Relaxed structures: Pnma Pt3Ge2(001) on Pm-3m RuAl(111)

1 cell of Pt3Ge2(001) on 6 of RuAl(111), with [010] along [1-21]; the film is strained by +2.9% and −3.6% in the plane and +1.1% along its normal. The learned potential PET-MAD placed the film on the substrate, for up to three pairs of terminations. DFT then relaxed up to 6 Å on each side of the interface, with the rest of the substrate held and the rest of the film rigid, and the same atoms of each slab alone.

The interface (42 Al, 32 Ge, 48 Pt and 42 Ru atoms), relaxed in r2SCAN+rVV10:
164
Lattice="0 7.2962 0 -12.6373 0 0 0 0 40.32" pbc="T T F"
Al -10.53 1.214 7.105
Al -6.318 1.214 7.105
Al -2.105 1.214 7.105
Al -8.424 4.862 7.105
Al -4.212 4.862 7.105
Al 0.001 4.862 7.105
Ru -10.531 3.647 7.811
Ru -6.319 3.647 7.811
Ru -2.106 3.647 7.811
Ru -8.425 7.295 7.811
Ru -4.212 7.295 7.811
Ru 0 7.295 7.811
Al -8.425 2.432 8.72
Al -4.212 2.432 8.72
Al 0 2.432 8.72
Al -10.531 6.08 8.72
Al -6.318 6.08 8.72
Al -2.106 6.08 8.72
Ru -10.532 1.215 9.578
Ru -6.319 1.215 9.578
Ru -2.107 1.215 9.578
Ru -8.425 4.863 9.578
Ru -4.213 4.863 9.578
Ru -0.001 4.863 9.578
Al -8.425 0 10.415
Al -4.213 0 10.415
Al 0 0 10.415
Al -10.531 3.648 10.415
Al -6.319 3.648 10.415
Al -2.107 3.648 10.415
Ru -8.425 2.432 11.281
Ru -4.212 2.432 11.281
Ru 0 2.432 11.281
Ru -10.531 6.08 11.281
Ru -6.318 6.08 11.281
Ru -2.106 6.08 11.281
Al -10.531 1.216 12.133
Al -6.319 1.216 12.133
Al -2.106 1.216 12.133
Al -8.425 4.864 12.133
Al -4.212 4.864 12.133
Al 0 4.864 12.133
Ru -8.422 0 13.011
Ru -4.217 0.006 13.018
Ru -10.532 3.648 12.991
Ru -2.114 3.647 13.001
Ru -6.318 3.651 13.008
Ru -0.01 7.291 13.004
Al -8.425 2.436 13.854
Al -4.211 2.439 13.874
Al -0.011 2.417 13.851
Al -10.526 6.074 13.86
Al -6.321 6.081 13.893
Al -2.127 6.083 13.87
Ru -10.538 1.203 14.688
Ru -6.313 1.218 14.702
Ru -2.116 1.208 14.737
Ru -8.419 4.869 14.715
Ru -4.223 4.872 14.715
Ru -0.019 4.859 14.653
Al -10.538 3.64 15.527
Al -8.416 0.004 15.597
Al -4.233 0 15.643
Al -6.306 3.653 15.598
Al -2.129 3.658 15.572
Al -0.002 7.277 15.578
Ru -8.424 2.455 16.444
Ru -4.194 2.42 16.489
Ru -0.028 2.406 16.474
Ru -10.522 6.066 16.468
Ru -6.317 6.088 16.543
Ru -2.135 6.107 16.493
Al -0.028 4.829 17.066
Al -10.545 1.228 17.179
Al -6.297 1.196 17.21
Al -4.231 4.902 17.236
Al -2.106 1.209 17.329
Al -8.403 4.903 17.261
Ru -10.63 3.616 18.064
Ru -8.451 0.076 18.177
Ru -6.27 3.622 18.175
Ru -2.113 3.706 18.182
Ru -12.566 7.201 18.19
Ru -4.233 7.293 18.398
Ge -8.455 2.65 18.89
Ge -4.164 2.418 18.959
Ge -10.386 6.027 19.003
Ge -2.073 6.154 19
Pt -0.241 2.226 19.121
Pt -6.581 5.928 19.316
Pt -12.571 4.895 19.571
Pt -10.475 1.116 19.812
Pt -6.545 1.305 19.791
Pt -4.123 4.751 19.852
Pt -9.825 3.99 20.576
Pt -2.047 3.153 21.024
Ge -7.928 5.269 21.198
Pt -0.163 0.593 21.328
Ge -8.498 1.042 21.294
Pt -4.251 1.645 21.312
Ge -5.173 6.598 21.253
Ge -12.006 2.966 21.391
Pt -2.621 6.606 21.431
Pt -0.373 5.168 22.087
Pt -8.129 3.05 22.78
Ge -2.132 1.385 22.876
Ge -5.423 3.041 22.906
Ge -2.569 4.573 22.935
Pt -6.447 0.793 22.995
Pt -10.532 1.705 23.049
Pt -6.406 5.246 23.1
Ge -11.462 6.756 23.116
Pt -10.475 4.477 23.185
Pt -8.842 6.716 23.153
Pt -2.592 6.722 24.576
Pt -0.181 0.834 24.773
Ge -8.458 1.463 24.765
Pt -4.186 1.653 24.758
Ge -11.751 3.072 24.794
Pt -4.191 4.456 24.753
Ge -8.445 4.713 24.765
Pt -0.181 5.316 24.779
Ge -5.266 6.712 24.758
Pt -1.779 3.072 25.005
Pt -8.889 6.729 26.281
Pt -6.479 0.843 26.522
Ge -2.202 1.04 26.518
Pt -10.484 1.665 26.506
Ge -5.4 3.083 26.524
Pt -10.49 4.478 26.503
Ge -2.222 5.088 26.518
Pt -6.48 5.338 26.529
Ge -11.552 6.726 26.488
Pt -8.075 3.077 26.71
Pt -1.744 3.072 28.039
Pt -0.15 0.814 28.221
Pt -0.154 5.329 28.215
Ge -5.25 6.731 28.24
Ge -8.543 1.12 28.296
Pt -4.198 1.69 28.273
Ge -11.701 3.073 28.25
Pt -4.2 4.467 28.273
Ge -8.563 5.035 28.295
Pt -2.608 6.724 28.402
Pt -8.151 3.077 29.784
Ge -2.131 1.43 29.907
Ge -2.129 4.72 29.905
Pt -6.534 0.817 29.957
Pt -10.496 1.703 30.041
Pt -10.497 4.448 30.043
Pt -6.539 5.335 29.951
Ge -11.479 6.723 30.024
Pt -8.91 6.725 30.022
Ge -5.58 3.077 30.051
Pt -2.628 6.723 31.404
Pt -0.234 0.85 31.521
Pt -4.148 4.489 31.549
Pt -0.235 5.298 31.527
Ge -5.195 6.723 31.503
Pt -4.149 1.662 31.555
Ge -11.8 3.072 31.73
Pt -1.779 3.073 31.897
Ge -2.169 1.053 33.26
Ge -2.17 5.095 33.259

The strained slab of Pnma Pt3Ge2(001) alone (32 Ge and 48 Pt atoms), relaxed in r2SCAN+rVV10:
80
Lattice="0 7.2962 0 -12.6373 0 0 0 0 28.8" pbc="T T F"
Ge -8.627 1.537 6.734
Ge -8.63 4.549 6.734
Pt -8.833 6.691 8.031
Pt -10.519 1.582 8.42
Pt -10.522 4.504 8.418
Ge -11.57 6.692 8.429
Pt -6.58 0.778 8.502
Pt -6.58 5.309 8.505
Ge -5.593 3.044 8.571
Pt -8.109 3.045 8.731
Ge -11.871 3.042 9.947
Ge -5.053 6.69 9.905
Pt -1.807 3.041 10.019
Pt -0.212 0.773 10.09
Ge -8.632 1.024 10.099
Pt -4.161 1.664 10.063
Pt -4.16 4.418 10.073
Ge -8.642 5.063 10.1
Pt -0.211 5.309 10.085
Pt -2.553 6.69 10.265
Pt -8.097 3.045 11.646
Pt -6.476 0.767 11.725
Ge -2.164 1.356 11.743
Ge -2.151 4.729 11.743
Pt -6.474 5.315 11.72
Pt -10.557 1.651 11.783
Ge -5.451 3.035 11.79
Pt -10.556 4.438 11.793
Ge -11.596 6.69 11.825
Pt -8.883 6.694 11.983
Pt -2.622 6.688 13.324
Pt -0.21 0.8 13.522
Ge -8.487 1.429 13.514
Pt -4.216 1.619 13.506
Ge -11.78 3.038 13.543
Pt -4.221 4.422 13.502
Ge -8.475 4.679 13.514
Pt -0.211 5.282 13.527
Ge -5.295 6.678 13.506
Pt -1.809 3.038 13.754
Pt -8.918 6.695 15.029
Ge -11.581 6.691 15.237
Pt -6.508 0.809 15.271
Ge -2.232 1.006 15.267
Pt -10.514 1.631 15.255
Ge -5.43 3.049 15.272
Pt -10.519 4.444 15.251
Ge -2.251 5.054 15.267
Pt -6.509 5.304 15.277
Pt -8.104 3.043 15.459
Pt -1.773 3.038 16.787
Pt -0.179 0.78 16.97
Ge -8.573 1.086 17.044
Pt -4.228 1.655 17.022
Ge -11.73 3.039 16.999
Pt -4.229 4.433 17.021
Ge -8.592 5.001 17.044
Pt -0.183 5.295 16.964
Ge -5.279 6.697 16.988
Pt -2.637 6.69 17.151
Pt -8.18 3.043 18.533
Pt -6.564 0.783 18.706
Ge -2.161 1.396 18.655
Ge -2.158 4.686 18.654
Pt -6.568 5.301 18.7
Pt -10.525 1.669 18.79
Ge -5.61 3.043 18.8
Pt -10.526 4.414 18.791
Ge -11.508 6.689 18.773
Pt -8.939 6.691 18.771
Pt -2.657 6.689 20.153
Pt -0.263 0.816 20.27
Pt -4.178 1.628 20.304
Pt -4.178 4.455 20.298
Pt -0.264 5.264 20.276
Ge -5.224 6.689 20.252
Ge -11.83 3.038 20.478
Pt -1.808 3.039 20.646
Ge -2.199 1.02 22.008
Ge -2.2 5.061 22.008

The interface (42 Al, 32 Ge, 48 Pt and 42 Ru atoms), relaxed in r2SCAN+rVV10:
164
Lattice="0 7.2962 0 -12.6373 0 0 0 0 40.32" pbc="T T F"
Al -10.53 1.214 7.127
Al -6.318 1.214 7.127
Al -2.105 1.214 7.127
Al -8.424 4.862 7.127
Al -4.212 4.862 7.127
Al 0.001 4.862 7.127
Ru -10.531 3.647 7.834
Ru -6.319 3.647 7.834
Ru -2.106 3.647 7.834
Ru -8.425 7.295 7.834
Ru -4.212 7.295 7.834
Ru 0 7.295 7.834
Al -8.425 2.432 8.742
Al -4.212 2.432 8.742
Al 0 2.432 8.742
Al -10.531 6.08 8.742
Al -6.318 6.08 8.742
Al -2.106 6.08 8.742
Ru -10.532 1.215 9.6
Ru -6.319 1.215 9.6
Ru -2.107 1.215 9.6
Ru -8.425 4.863 9.6
Ru -4.213 4.863 9.6
Ru -0.001 4.863 9.6
Al -8.425 0 10.437
Al -4.213 0 10.437
Al 0 0 10.437
Al -10.531 3.648 10.437
Al -6.319 3.648 10.437
Al -2.107 3.648 10.437
Ru -8.425 2.432 11.303
Ru -4.212 2.432 11.303
Ru 0 2.432 11.303
Ru -10.531 6.08 11.303
Ru -6.318 6.08 11.303
Ru -2.106 6.08 11.303
Al -10.531 1.216 12.155
Al -6.319 1.216 12.155
Al -2.106 1.216 12.155
Al -8.425 4.864 12.155
Al -4.212 4.864 12.155
Al 0 4.864 12.155
Ru -8.422 0.001 13.031
Ru -4.215 0.003 13.045
Ru -6.318 3.649 13.027
Ru -10.531 3.655 13.03
Ru -2.111 3.65 13.024
Ru -0.007 7.294 13.026
Al -8.426 2.437 13.871
Al -4.208 2.438 13.895
Al -0.012 2.428 13.878
Al -10.525 6.089 13.883
Al -6.324 6.073 13.916
Al -2.119 6.087 13.893
Ru -10.542 1.226 14.723
Ru -6.316 1.209 14.716
Ru -8.427 4.868 14.742
Ru -4.218 4.876 14.735
Ru -0.007 4.87 14.686
Ru -2.112 1.216 14.758
Al -8.419 0.006 15.611
Al -0.001 0 15.604
Al -6.302 3.645 15.596
Al -10.539 3.658 15.611
Al -2.117 3.665 15.592
Al -4.232 7.294 15.664
Ru -4.191 2.424 16.506
Ru -0.017 2.427 16.508
Ru -8.417 2.454 16.454
Ru -10.523 6.094 16.493
Ru -2.126 6.116 16.518
Ru -6.329 6.065 16.579
Al -0.013 4.855 17.103
Al -6.297 1.193 17.196
Al -10.532 1.256 17.231
Al -4.221 4.892 17.242
Al -2.101 1.23 17.337
Al -8.413 4.887 17.285
Ru -8.427 0.077 18.199
Ru -6.224 3.579 18.196
Ru -10.574 3.684 18.21
Ru -2.106 3.713 18.202
Ru -12.587 7.282 18.233
Ru -4.238 7.287 18.387
Ge -8.472 2.601 18.867
Ge -4.103 2.381 19.007
Ge -10.43 6.106 18.977
Ge -2.103 6.194 19.024
Pt -0.206 2.31 19.167
Pt -6.555 5.878 19.355
Pt -12.579 4.99 19.601
Pt -6.429 1.205 19.76
Pt -4.127 4.741 19.846
Pt -10.403 1.252 19.875
Ge -8.604 5.564 20.747
Pt -7.162 3.607 20.81
Pt -2.061 3.151 21.004
Pt -0.167 0.565 21.244
Ge -11.659 3.15 21.192
Ge -5.22 6.617 21.3
Ge -8.431 1.427 21.41
Pt -4.26 1.679 21.425
Pt -2.676 6.601 21.461
Pt -0.411 5.146 22.108
Ge -2.017 1.371 22.835
Pt -10.599 1.714 22.936
Ge -2.605 4.542 22.925
Pt -8.933 6.731 22.894
Ge -5.495 3.087 22.999
Pt -6.495 5.314 23.006
Pt -6.476 0.788 23.056
Pt -10.482 4.452 23.073
Ge -11.522 6.756 23.089
Pt -8.1 3.044 23.38
Pt -2.616 6.716 24.541
Ge -5.279 6.713 24.749
Pt -0.205 0.83 24.783
Ge -8.567 1.027 24.779
Pt -4.211 1.652 24.767
Ge -11.765 3.07 24.785
Pt -4.217 4.465 24.764
Ge -8.586 5.075 24.779
Pt -0.207 5.325 24.789
Pt -1.802 3.065 24.971
Pt -8.119 3.063 26.313
Pt -6.524 0.829 26.5
Ge -2.249 1.027 26.504
Pt -10.531 1.652 26.509
Ge -5.444 3.069 26.497
Pt -10.534 4.466 26.516
Ge -2.268 5.075 26.505
Pt -6.525 5.324 26.49
Ge -11.596 6.713 26.534
Pt -8.933 6.717 26.748
Pt -1.789 3.057 28.017
Pt -0.199 0.799 28.24
Pt -4.25 1.668 28.235
Ge -11.759 3.056 28.236
Pt -4.252 4.459 28.235
Pt -0.202 5.312 28.23
Ge -8.471 1.357 28.322
Ge -8.479 4.768 28.315
Ge -5.358 6.713 28.276
Pt -2.664 6.709 28.397
Pt -8.893 6.708 29.822
Ge -2.198 1.409 29.888
Ge -2.193 4.711 29.886
Pt -10.504 1.686 29.993
Pt -8.131 3.065 30.015
Pt -10.508 4.433 29.992
Ge -11.456 6.708 30.001
Pt -6.54 0.788 30.079
Ge -5.566 3.062 30.055
Pt -6.54 5.336 30.077
Pt -2.675 6.709 31.434
Pt -0.259 0.836 31.463
Pt -0.26 5.286 31.471
Pt -4.142 1.677 31.558
Pt -4.142 4.449 31.551
Ge -11.809 3.059 31.674
Ge -5.214 6.711 31.703
Pt -1.792 3.062 31.867
Ge -2.131 1.039 33.236
Ge -2.129 5.083 33.238

The strained slab of Pnma Pt3Ge2(001) alone (32 Ge and 48 Pt atoms), relaxed in r2SCAN+rVV10:
80
Lattice="0 7.2962 0 -12.6373 0 0 0 0 28.8" pbc="T T F"
Ge -8.372 0.944 6.733
Ge -8.383 5.183 6.734
Pt -8.204 3.064 8.057
Pt -6.533 0.876 8.483
Pt -10.473 1.683 8.489
Ge -5.494 3.065 8.51
Pt -10.471 4.448 8.493
Pt -6.532 5.252 8.476
Ge -11.469 6.713 8.504
Pt -8.94 6.713 8.698
Ge -11.968 3.065 9.906
Pt -0.249 0.792 10.027
Pt -1.855 3.067 10.02
Pt -0.248 5.339 10.029
Ge -5.146 6.711 9.982
Ge -8.476 1.426 10.112
Pt -4.193 1.682 10.138
Pt -4.194 4.447 10.14
Ge -8.464 4.706 10.113
Pt -2.588 6.713 10.254
Ge -2.144 1.366 11.741
Ge -2.142 4.769 11.742
Pt -8.956 6.712 11.659
Pt -6.512 0.811 11.779
Pt -10.597 1.69 11.757
Ge -5.488 3.062 11.846
Pt -10.597 4.445 11.756
Pt -6.514 5.314 11.79
Ge -11.639 6.717 11.792
Pt -8.177 3.062 11.987
Pt -2.621 6.721 13.301
Pt -0.211 0.835 13.542
Ge -8.572 1.032 13.538
Pt -4.217 1.657 13.527
Ge -11.77 3.075 13.544
Pt -4.222 4.47 13.523
Ge -8.592 5.079 13.539
Pt -0.212 5.33 13.549
Ge -5.284 6.717 13.508
Pt -1.807 3.069 13.731
Pt -8.125 3.068 15.073
Pt -6.531 5.329 15.25
Pt -6.53 0.834 15.26
Ge -2.254 1.032 15.264
Pt -10.537 1.657 15.269
Ge -5.45 3.073 15.257
Pt -10.54 4.471 15.276
Ge -2.274 5.08 15.264
Ge -11.602 6.717 15.293
Pt -8.939 6.722 15.508
Pt -1.795 3.062 16.776
Pt -0.205 0.804 17
Pt -4.256 1.673 16.994
Ge -11.764 3.06 16.995
Pt -4.258 4.463 16.995
Pt -0.208 5.317 16.99
Ge -5.364 6.718 17.036
Ge -8.477 1.362 17.081
Ge -8.485 4.772 17.075
Pt -2.67 6.714 17.157
Ge -2.204 1.414 18.648
Ge -2.199 4.716 18.645
Pt -8.899 6.713 18.581
Pt -6.545 0.793 18.838
Pt -10.509 1.69 18.753
Pt -8.136 3.069 18.775
Ge -5.572 3.067 18.814
Pt -10.514 4.438 18.751
Pt -6.546 5.34 18.837
Ge -11.462 6.713 18.76
Pt -0.265 0.84 20.223
Pt -0.266 5.291 20.23
Pt -2.68 6.714 20.193
Pt -4.148 1.682 20.318
Pt -4.148 4.454 20.311
Ge -11.814 3.063 20.434
Ge -5.219 6.716 20.463
Pt -1.798 3.066 20.626
Ge -2.136 1.044 21.995
Ge -2.135 5.088 21.998

The interface (42 Al, 32 Ge, 48 Pt and 42 Ru atoms), relaxed in r2SCAN+rVV10:
164
Lattice="0 7.2962 0 -12.6373 0 0 0 0 40.32" pbc="T T F"
Al -10.53 1.214 7.112
Al -6.318 1.214 7.112
Al -2.105 1.214 7.112
Al -8.424 4.862 7.112
Al -4.212 4.862 7.112
Al 0.001 4.862 7.112
Ru -10.531 3.647 7.818
Ru -6.319 3.647 7.818
Ru -2.106 3.647 7.818
Ru -8.425 7.295 7.818
Ru -4.212 7.295 7.818
Ru 0 7.295 7.818
Al -8.425 2.432 8.727
Al -4.212 2.432 8.727
Al 0 2.432 8.727
Al -10.531 6.08 8.727
Al -6.318 6.08 8.727
Al -2.106 6.08 8.727
Ru -10.532 1.215 9.585
Ru -6.319 1.215 9.585
Ru -2.107 1.215 9.585
Ru -8.425 4.863 9.585
Ru -4.213 4.863 9.585
Ru -0.001 4.863 9.585
Al -8.425 0 10.422
Al -4.213 0 10.422
Al 0 0 10.422
Al -10.531 3.648 10.422
Al -6.319 3.648 10.422
Al -2.107 3.648 10.422
Ru -8.425 2.432 11.287
Ru -4.212 2.432 11.287
Ru 0 2.432 11.287
Ru -10.531 6.08 11.287
Ru -6.318 6.08 11.287
Ru -2.106 6.08 11.287
Al -10.531 1.216 12.14
Al -6.319 1.216 12.14
Al -2.106 1.216 12.14
Al -8.425 4.864 12.14
Al -4.212 4.864 12.14
Al 0 4.864 12.14
Ru -8.431 -0.001 13.017
Ru -10.537 3.644 12.999
Ru -6.325 3.648 13.007
Ru -2.11 3.649 13.002
Ru -4.213 7.294 13.016
Ru -0.004 7.287 13.025
Al -8.434 2.433 13.877
Al -4.22 2.436 13.87
Al -0.006 2.432 13.858
Al -10.536 6.065 13.888
Al -6.326 6.072 13.861
Al -2.113 6.069 13.887
Ru -10.54 1.194 14.708
Ru -6.33 1.207 14.7
Ru -2.116 1.206 14.699
Ru -8.434 4.864 14.715
Ru -4.221 4.868 14.717
Ru -0.008 4.866 14.728
Al -10.531 3.635 15.54
Al -4.217 0 15.616
Al -6.331 3.641 15.591
Al -2.123 3.642 15.55
Al -8.445 7.282 15.624
Al -0.01 7.29 15.62
Ru 0 2.453 16.438
Ru -8.428 2.433 16.495
Ru -4.24 2.443 16.473
Ru -6.329 6.061 16.451
Ru -2.129 6.068 16.538
Ru -10.541 6.033 16.556
Al -10.513 1.148 17.194
Al -6.345 1.173 17.171
Al -2.128 1.192 17.184
Al -8.421 4.875 17.239
Al -4.225 4.899 17.253
Al -0.025 4.942 17.298
Ru -10.524 3.586 18.114
Ru -2.131 3.637 18.109
Ru -4.212 0.035 18.24
Ru -0.03 0.129 18.196
Ru -6.324 3.656 18.267
Ru -8.434 7.203 18.335
Ge -0.06 2.63 18.904
Ge -6.249 6.029 18.872
Ge -8.459 2.46 18.984
Ge -4.213 2.487 18.965
Pt -10.763 5.883 19.277
Pt -2.012 5.947 19.264
Pt -6.338 1.295 19.698
Pt -10.581 1.198 19.763
Pt -1.992 1.311 19.789
Ge -8.595 5.686 20.45
Pt -11.389 3.674 20.747
Pt -3.238 3.97 20.689
Ge -0.17 5.608 20.899
Pt -6.057 3.657 21.131
Pt -8.727 3.405 21.243
Ge -3.378 6.449 21.249
Ge -12.56 1.113 21.324
Pt -5.892 6.451 21.286
Pt -8.408 0.657 21.422
Pt -4.233 1.469 21.501
Ge -6.423 1.437 22.645
Pt -1.868 5.255 22.885
Pt -1.939 0.714 22.982
Pt -10.489 1.693 22.988
Ge -2.918 3.014 22.999
Pt -0.305 3.003 22.998
Pt -10.445 4.449 23.159
Ge -6.076 5.013 23.188
Pt -12.152 6.687 23.224
Ge -9.538 6.692 23.169
Pt -6.514 3.019 24.543
Pt -8.109 0.787 24.768
Ge -12.465 1.411 24.78
Pt -4.104 1.608 24.784
Ge -9.177 3.022 24.75
Pt -4.105 4.41 24.791
Ge -12.485 4.66 24.78
Pt -8.115 5.269 24.765
Ge -3.025 6.664 24.786
Pt -5.7 6.67 24.972
Pt -12.018 6.671 26.314
Pt -1.792 0.786 26.51
Ge -6.147 1.411 26.506
Pt -10.422 1.609 26.502
Ge -2.857 3.022 26.535
Pt -10.423 4.41 26.491
Ge -6.166 4.66 26.506
Pt -1.795 5.268 26.517
Ge -9.343 6.666 26.499
Pt -0.194 3.017 26.749
Pt -5.726 6.69 28.096
Pt -4.128 4.434 28.182
Pt -8.138 5.258 28.2
Ge -3.04 6.675 28.219
Pt -8.167 0.778 28.286
Ge -12.412 1.049 28.282
Pt -4.094 1.618 28.265
Ge -9.247 3.017 28.267
Ge -12.391 4.986 28.275
Pt -6.544 3.011 28.397
Pt -0.197 3.031 29.842
Ge -2.779 3.023 29.943
Ge -6.116 4.976 29.925
Ge -6.124 1.078 29.995
Pt -10.446 4.391 30.032
Pt -1.793 5.305 29.967
Ge -9.436 6.662 30.015
Pt -12.03 6.653 30.082
Pt -1.777 0.768 30.18
Pt -10.432 1.618 30.211
Pt -4.161 4.405 31.411
Pt -4.156 1.58 31.539
Pt -8.063 5.303 31.501
Pt -8.056 0.802 31.634
Ge -8.997 3.085 31.582
Pt -6.489 3.081 31.648
Ge -3.203 6.6 31.566
Ge -12.455 1.351 31.675
Pt -5.726 6.601 31.843
Ge -6.061 1.294 33.265

The strained slab of Pnma Pt3Ge2(001) alone (32 Ge and 48 Pt atoms), relaxed in r2SCAN+rVV10:
80
Lattice="0 7.2962 0 -12.6373 0 0 0 0 28.8" pbc="T T F"
Ge -0.111 4.469 6.747
Pt -12.429 6.457 8.236
Pt -10.826 4.199 8.439
Ge -6.527 4.457 8.386
Pt -2.095 5 8.426
Pt -2.095 0.469 8.518
Ge -3.028 2.707 8.491
Pt -0.51 2.747 8.502
Ge -9.872 6.47 8.463
Pt -10.846 1.399 8.576
Pt -4.486 4.175 9.894
Ge -9.436 2.754 10.029
Pt -8.479 5.008 9.988
Pt -6.089 6.426 9.992
Ge -3.52 6.431 9.96
Pt -8.484 0.477 10.094
Ge -0.153 0.806 10.11
Pt -4.478 1.401 10.087
Ge -0.122 4.724 10.066
Pt -6.862 2.77 10.229
Pt -0.568 2.771 11.672
Pt -2.227 5.016 11.723
Pt -2.208 0.505 11.83
Ge -6.442 0.809 11.778
Pt -10.786 1.371 11.808
Ge -3.263 2.766 11.801
Pt -10.77 4.179 11.768
Ge -6.429 4.724 11.772
Ge -9.744 6.422 11.827
Pt -12.445 6.412 11.984
Pt -6.888 2.754 13.301
Pt -8.483 0.522 13.527
Ge -0.201 1.147 13.538
Pt -4.477 1.344 13.542
Ge -9.551 2.758 13.508
Pt -4.479 4.146 13.549
Ge -0.221 4.396 13.539
Pt -8.489 5.005 13.523
Ge -3.399 6.4 13.544
Pt -6.074 6.406 13.731
Pt -12.391 6.407 15.073
Pt -10.797 4.146 15.25
Pt -2.166 0.522 15.269
Ge -6.521 1.147 15.264
Pt -10.796 1.345 15.26
Ge -3.231 2.758 15.294
Ge -6.54 4.396 15.264
Pt -2.169 5.004 15.276
Ge -9.716 6.402 15.257
Pt -0.568 2.753 15.508
Pt -4.502 4.17 16.941
Pt -6.099 6.426 16.855
Pt -8.54 0.514 17.044
Ge -0.148 0.785 17.04
Pt -4.467 1.353 17.024
Ge -9.621 2.753 17.025
Ge -0.127 4.722 17.033
Pt -8.511 4.994 16.959
Ge -3.414 6.411 16.977
Pt -6.918 2.747 17.156
Pt -0.57 2.767 18.601
Ge -3.152 2.759 18.701
Ge -6.49 4.712 18.683
Pt -2.167 5.041 18.725
Ge -6.498 0.814 18.753
Pt -10.819 4.127 18.791
Pt -12.404 6.389 18.84
Ge -9.809 6.398 18.774
Pt -2.151 0.504 18.938
Pt -10.806 1.354 18.969
Pt -4.535 4.141 20.169
Pt -4.53 1.315 20.297
Ge -9.37 2.821 20.341
Pt -8.436 5.039 20.259
Ge -3.577 6.335 20.325
Pt -8.43 0.538 20.392
Ge -0.192 1.087 20.433
Pt -6.863 2.816 20.406
Pt -6.1 6.336 20.601
Ge -6.434 1.03 22.024
